Relaxed structures: Pm-3m AuZn(100) on P63/mmc AuSn(10-11)

3 cells of AuZn(100) on 1 of AuSn(10-11), with [011] along [1-210]; the film is strained by +1.0% and −2.4% in the plane and +1.6% along its normal. The learned potential PET-MAD placed the film on the substrate, for up to three pairs of terminations. DFT then relaxed up to 6 Å on each side of the interface, with the rest of the substrate held and the rest of the film rigid, and the same atoms of each slab alone.

The interface (20 Au, 8 Sn and 12 Zn atoms), relaxed in r2SCAN+rVV10:
40
Lattice="4.3343 0 0 -2.1671 6.7296 0 0 0 38.4" pbc="T T F"
Sn 2.171 1.294 7.557
Au 0.009 3.176 7.864
Sn 2.177 4.809 7.935
Au 0.001 0.571 9.282
Sn 0.002 3.061 10.662
Au 2.168 4.897 10.845
Sn 2.17 0.035 11.056
Au 2.167 2.542 12.43
Sn 2.167 5.108 13.697
Au 2.173 0.217 13.966
Sn 0.006 2.048 14.22
Au -0.005 4.617 15.491
Sn 2.172 0.447 16.834
Au -0.005 2.302 17.088
Sn 2.16 4.081 17.255
Au 2.176 6.613 18.543
Zn 0.009 2.37 19.692
Zn 2.161 4.434 19.986
Zn 0.007 6.556 19.978
Au 2.173 2.182 21.391
Au 0.009 0.135 21.485
Au -0.008 4.33 21.481
Zn 2.16 4.523 23.025
Zn 0.009 6.673 23.035
Zn 0.01 2.203 23.109
Au 2.176 2.241 24.626
Au -0.004 4.452 24.623
Au 2.174 6.703 24.671
Zn 0.004 2.218 26.229
Zn 2.172 4.461 26.229
Zn 0.004 6.704 26.229
Au 2.171 2.219 27.796
Au 0.004 4.462 27.796
Au 2.171 6.706 27.796
Zn 0 2.212 29.462
Zn 2.167 4.455 29.462
Zn 0 6.698 29.462
Au 2.165 2.208 30.902
Au -0.002 4.452 30.902
Au 2.165 6.695 30.902

The slab of P63/mmc AuSn(10-11) alone (8 Au and 8 Sn atoms), relaxed in r2SCAN+rVV10:
16
Lattice="4.3343 0 0 -2.1671 6.7296 0 0 0 24" pbc="T T F"
Sn 2.171 1.294 6.673
Au 0.009 3.176 6.98
Sn 2.177 4.809 7.051
Au 0.001 0.571 8.398
Sn 0.002 3.061 9.778
Au 2.168 4.897 9.962
Sn 2.17 0.035 10.172
Au 2.167 2.542 11.546
Sn 2.15 5.023 12.943
Au 2.178 0.15 13.025
Sn 0.019 2.031 13.281
Au -0.036 4.556 14.684
Sn 2.093 0.458 15.831
Au -0.052 2.192 16.138
Sn 2.136 3.832 16.58
Au 2.086 6.356 17.22

The strained slab of Pm-3m AuZn(100) alone (12 Au and 12 Zn atoms), relaxed in r2SCAN+rVV10:
24
Lattice="4.3343 0 0 -2.1671 6.7296 0 0 0 25.6" pbc="T T F"
Zn 1.73 4.306 7.32
Zn -0.591 5.755 7.326
Zn -0.574 2.839 7.36
Au 3.746 0.097 8.099
Au 1.606 1.846 8.319
Au 0.133 4.333 9.422
Zn -0.272 1.878 10.212
Zn 1.997 0.067 10.326
Zn 2.28 4.499 10.703
Au 2.127 2.169 12.044
Au 4.299 0.049 12.072
Au 0.061 4.462 12.257
Zn 0.005 2.228 13.682
Zn 2.172 4.471 13.682
Zn 0.005 6.715 13.682
Au 2.172 2.229 15.25
Au 0.005 4.473 15.25
Au -2.162 6.716 15.25
Zn 0.001 2.222 16.916
Zn 2.168 4.465 16.916
Zn 0.001 6.708 16.916
Au 2.166 2.219 18.356
Au -0.001 4.462 18.356
Au 2.166 6.705 18.356

The interface (20 Au, 8 Sn and 12 Zn atoms), relaxed in r2SCAN+rVV10:
40
Lattice="4.3343 0 0 -2.1671 6.7296 0 0 0 38.4" pbc="T T F"
Au -0.002 5.425 7.401
Sn 2.167 1.193 8.195
Au 0 2.871 8.509
Sn 2.166 4.655 8.845
Au -0.004 0.54 10.098
Sn 0.001 3.048 11.425
Au 2.167 4.888 11.643
Sn 2.166 0.018 11.876
Au 2.167 2.542 13.199
Sn 2.167 5.108 14.466
Au 2.183 0.236 14.761
Sn 0.017 2.068 15.021
Au -0.026 4.601 16.261
Sn 2.441 0.37 17.652
Au 0.234 2.134 17.868
Sn 2.204 4.143 17.98
Zn 1.254 5.728 20.006
Zn 1.141 1.072 20.098
Zn -0.734 3.152 20.117
Au -0.889 5.515 21.522
Au 1.383 3.359 21.61
Au 3.327 1.031 21.709
Zn 1.19 1.061 23.227
Zn -0.822 3.348 23.217
Zn 1.274 5.521 23.211
Au 3.393 1.068 24.787
Au 1.302 3.311 24.819
Au -0.893 5.563 24.808
Zn 1.27 1.072 26.394
Zn -0.898 3.315 26.394
Zn 1.27 5.558 26.394
Au 3.436 1.073 27.961
Au 1.269 3.316 27.961
Au -0.898 5.559 27.961
Zn 1.265 1.065 29.627
Zn -0.902 3.308 29.627
Zn 1.265 5.552 29.627
Au 3.43 1.062 31.067
Au 1.263 3.305 31.067
Au -0.904 5.548 31.067

The slab of P63/mmc AuSn(10-11) alone (8 Au and 8 Sn atoms), relaxed in r2SCAN+rVV10:
16
Lattice="4.3343 0 0 -2.1671 6.7296 0 0 0 24" pbc="T T F"
Au -0.002 5.425 6.662
Sn 2.167 1.193 7.456
Au 0 2.871 7.771
Sn 2.166 4.655 8.106
Au -0.004 0.54 9.359
Sn 0.001 3.048 10.687
Au 2.167 4.888 10.904
Sn 2.166 0.018 11.137
Au 2.167 2.542 12.46
Sn 2.145 5.047 13.88
Au 2.168 0.187 14.033
Sn 0.002 2.057 14.187
Au -0.046 4.508 15.671
Sn 2.126 0.265 16.909
Au -0.045 1.881 16.954
Sn 2.121 3.769 17.329

The interface (20 Au, 8 Sn and 12 Zn atoms), relaxed in r2SCAN+rVV10:
40
Lattice="4.3343 0 0 -2.1671 6.7296 0 0 0 38.4" pbc="T T F"
Sn 2.171 1.294 7.525
Au 0.009 3.176 7.833
Sn 2.177 4.809 7.903
Au 0.001 0.571 9.25
Sn 0.002 3.061 10.631
Au 2.168 4.897 10.814
Sn 2.17 0.035 11.024
Au 2.167 2.542 12.398
Sn 2.157 5.099 13.686
Au 2.16 0.209 13.932
Sn -0.003 2.051 14.174
Au -0.015 4.608 15.491
Sn 2.143 0.437 16.799
Au -0.026 2.264 17.021
Sn 2.144 3.992 17.302
Au 2.141 6.547 18.383
Au -0.027 2.25 19.9
Au 2.128 4.239 20.051
Au -0.023 6.535 20.096
Zn 2.138 2.054 21.473
Zn 2.145 6.636 21.501
Zn -0.036 4.312 21.555
Au -0.033 2.071 23.137
Au 2.137 4.34 23.114
Au -0.025 6.585 23.136
Zn 2.136 2.103 24.692
Zn -0.028 4.33 24.684
Zn 2.142 6.563 24.699
Au -0.026 2.09 26.298
Au 2.141 4.333 26.298
Au -0.026 6.577 26.298
Zn 2.14 2.091 27.861
Zn -0.027 4.334 27.861
Zn 2.14 6.577 27.861
Au -0.029 2.087 29.484
Au 2.138 4.33 29.484
Au -0.029 6.573 29.484
Zn 2.138 2.087 30.899
Zn -0.03 4.33 30.899
Zn 2.138 6.574 30.899

The strained slab of Pm-3m AuZn(100) alone (12 Au and 12 Zn atoms), relaxed in r2SCAN+rVV10:
24
Lattice="4.3343 0 0 -2.1671 6.7296 0 0 0 24" pbc="T T F"
Au 0.001 2.111 6.601
Au 2.248 4.301 6.587
Au -0.186 6.594 6.581
Zn 2.163 2.08 8.034
Zn 0.063 4.361 8.011
Zn 2.008 6.567 7.995
Au -0.015 2.099 9.705
Au 2.179 4.342 9.706
Au -0.078 6.579 9.708
Zn 2.147 2.097 11.232
Zn -0.005 4.337 11.236
Zn 2.11 6.59 11.235
Au -0.027 2.102 12.833
Au 2.14 4.346 12.833
Au -0.027 6.589 12.833
Zn 2.139 2.103 14.395
Zn -0.028 4.346 14.395
Zn 2.139 6.59 14.395
Au -0.031 2.099 16.018
Au 2.136 4.342 16.018
Au -0.031 6.585 16.018
Zn 2.136 2.099 17.434
Zn -0.031 4.343 17.434
Zn 2.136 6.586 17.434
